Relaxed surfaces of Ga3Sb3In2As2 (Imm2)

Miller indices refer to the conventional cell with roughly a = 4.3 Å, b = 21.5 Å, c = 6.1 Å. A slab's termination, or an adsorbate's site, needn't be the most stable one. Unless it was free, the lattice is the bulk crystal's, which may come from another functional.

A (010) slab (2 As, 3 Ga, 2 In and 3 Sb atoms), relaxed in r2SCAN+rVV10 with the first 2 atoms held:
10
Lattice="4.3092 0 0 0 6.106 0 0 0 22.9333" pbc="T T F"
In 2.155 3.287 11.406
As 0 4.809 11.527
Sb 0 4.768 6.879
Ga 2.155 3.53 7.712
In 0 0.169 9.294
As 2.155 1.71 9.284
Sb 2.155 1.506 13.608
Ga 0 6.077 13.648
Ga 2.155 3.501 15.276
Sb 0 4.805 15.996

A (100) slab (10 As, 15 Ga, 10 In and 15 Sb atoms), relaxed in r2SCAN+rVV10:
50
Lattice="6.106 0 0 0 21.4866 0 0 0 22.9583" pbc="T T F"
Sb 4.5 2.145 6.881
As 4.72 6.548 6.935
Sb 4.489 10.743 6.889
As 4.72 14.939 6.935
Sb 4.5 19.342 6.881
Ga 5.792 0 7.646
Ga 5.803 8.585 7.633
Ga 5.803 12.902 7.633
In 6 4.388 7.659
In 6 17.098 7.659
Ga 3.235 2.166 9.234
Ga 3.225 10.743 9.245
Ga 3.235 19.321 9.234
Sb 1.681 0 9.336
As 1.904 4.242 9.322
In 3.428 6.409 9.256
Sb 1.675 8.61 9.337
Sb 1.675 12.877 9.337
In 3.428 15.078 9.256
As 1.904 17.244 9.322
Ga 0.11 0 11.479
Sb 4.687 2.16 11.479
In 0.37 4.363 11.479
As 4.903 6.505 11.479
Ga 0.118 8.579 11.479
Sb 4.679 10.743 11.479
Ga 0.118 12.908 11.479
As 4.903 14.981 11.479
In 0.37 17.123 11.479
Sb 4.687 19.327 11.479
Sb 1.681 0 13.622
As 1.904 4.242 13.636
Sb 1.675 8.61 13.622
Sb 1.675 12.877 13.622
As 1.904 17.244 13.636
Ga 3.235 2.166 13.724
In 3.428 6.409 13.702
Ga 3.225 10.743 13.713
In 3.428 15.078 13.702
Ga 3.235 19.321 13.724
Ga 5.792 0 15.313
In 6 4.388 15.299
Ga 5.803 8.585 15.325
Ga 5.803 12.902 15.325
In 6 17.098 15.299
As 4.72 6.548 16.023
As 4.72 14.939 16.023
Sb 4.5 2.145 16.078
Sb 4.489 10.743 16.069
Sb 4.5 19.342 16.078

A (152) slab (10 As, 15 Ga, 10 In and 15 Sb atoms), relaxed in r2SCAN+rVV10 with the first 10 atoms held:
50
Lattice="10.5621 0 0 3.5093 12.4179 0 0 0 23.1556" pbc="T T F"
Sb 2.646 7.43 11.486
Ga 10.569 7.417 11.481
Ga 7.04 9.919 11.48
Sb 9.682 9.918 11.482
Ga 3.523 12.411 11.496
Sb 6.162 12.4 11.487
As 9.819 2.322 11.611
In 3.658 4.804 11.615
In 7.181 2.425 11.675
As 6.296 4.911 11.672
Sb 2.769 0.198 6.92
Sb 9.797 2.648 6.901
Sb 9.789 10.094 6.875
As 6.389 4.978 7.076
As 2.866 7.53 7.104
Ga 0.251 0.353 7.65
Ga 7.307 2.851 7.716
Ga 7.296 10.304 7.655
In 3.892 5.229 7.824
In 10.9 7.671 7.753
Ga 3.488 8.606 9.234
Ga 10.525 11.106 9.237
Ga 3.502 1.213 9.282
Sb 6.139 8.668 9.333
Sb 13.179 11.127 9.331
Sb 6.151 1.186 9.354
In 10.661 3.614 9.439
In 7.153 6.033 9.395
As 2.748 3.546 9.469
As 9.791 6.12 9.538
Sb 9.655 6.173 13.64
Sb 6.137 8.636 13.625
Sb 13.182 11.094 13.615
Ga 7 6.116 13.722
Ga 3.485 8.603 13.714
Ga 10.538 11.115 13.729
As 6.3 1.05 13.759
In 10.677 3.547 13.831
As 2.767 3.628 13.82
In 3.663 1.134 13.897
Ga 3.774 5.234 15.311
Ga 10.81 7.795 15.323
Ga 7.279 10.268 15.34
In 7.462 2.668 15.449
In 0.406 0.288 15.481
Sb 6.275 5.138 16.097
Sb 2.756 7.543 16.057
Sb 9.797 10.091 16.082
As 9.958 2.575 16.201
As 6.416 12.369 16.157

A (110) slab (12 As, 18 Ga, 12 In and 18 Sb atoms), relaxed in r2SCAN+rVV10:
60
Lattice="6.106 0 0 0 21.9145 0 0 0 27.0151" pbc="T T F"
Sb 4.275 1.898 7.365
Sb 2.377 12.421 7.752
As 4.496 6.35 8.132
As 1.995 17.409 8.096
Ga 5.048 21.316 8.08
In 5.767 4.026 8.497
In 3.177 15.079 8.519
Ga 3.338 19.432 8.821
Ga 5.563 8.28 9.111
Sb 4.502 10.847 9.218
Sb 1.421 21.334 9.245
Ga 2.889 1.637 9.605
Ga 0.428 12.627 9.653
As 5.255 14.723 10.087
As 1.661 3.71 10.171
In 0.588 16.966 10.332
In 3.17 5.889 10.401
Sb 1.468 8.127 10.886
Sb 4.735 18.924 11.009
Ga 3.119 10.186 11.403
Ga 0.046 21.063 11.482
Sb 4.494 1.22 11.777
Sb 1.712 12.302 11.918
In 3.629 14.419 12.24
In 0.11 3.396 12.311
As 4.689 5.565 12.596
As 1.942 16.448 12.579
Ga 0.002 7.534 13.052
Ga 3.17 18.477 13.062
Sb 4.673 9.701 13.467
Sb 1.62 20.629 13.548
Ga 3.055 0.881 13.963
Ga 0.117 11.852 13.953
As 1.636 2.85 14.419
As 4.995 13.882 14.436
In 3.163 5.02 14.704
In 0.576 15.91 14.775
Sb 4.765 18.028 15.097
Sb 1.441 7.195 15.238
Ga 3.098 9.267 15.533
Ga 0.067 20.143 15.612
Sb 1.682 11.406 16.006
Sb 4.521 0.288 16.129
In 0.117 2.526 16.614
In 3.641 13.364 16.683
As 4.714 4.706 16.845
As 2.202 15.607 16.928
Ga 5.942 6.778 17.41
Ga 3.481 17.702 17.362
Sb 4.474 8.996 17.77
Sb 1.449 19.483 17.797
Ga 2.51 0.135 17.904
Ga 0.285 10.897 18.194
In 2.714 4.389 18.518
In 0.124 15.251 18.496
As 1.443 2.065 18.883
Ga 1.995 9.014 18.935
As 5.048 12.921 18.92
Sb 5.43 17.909 19.263
Sb 1.222 6.518 19.651
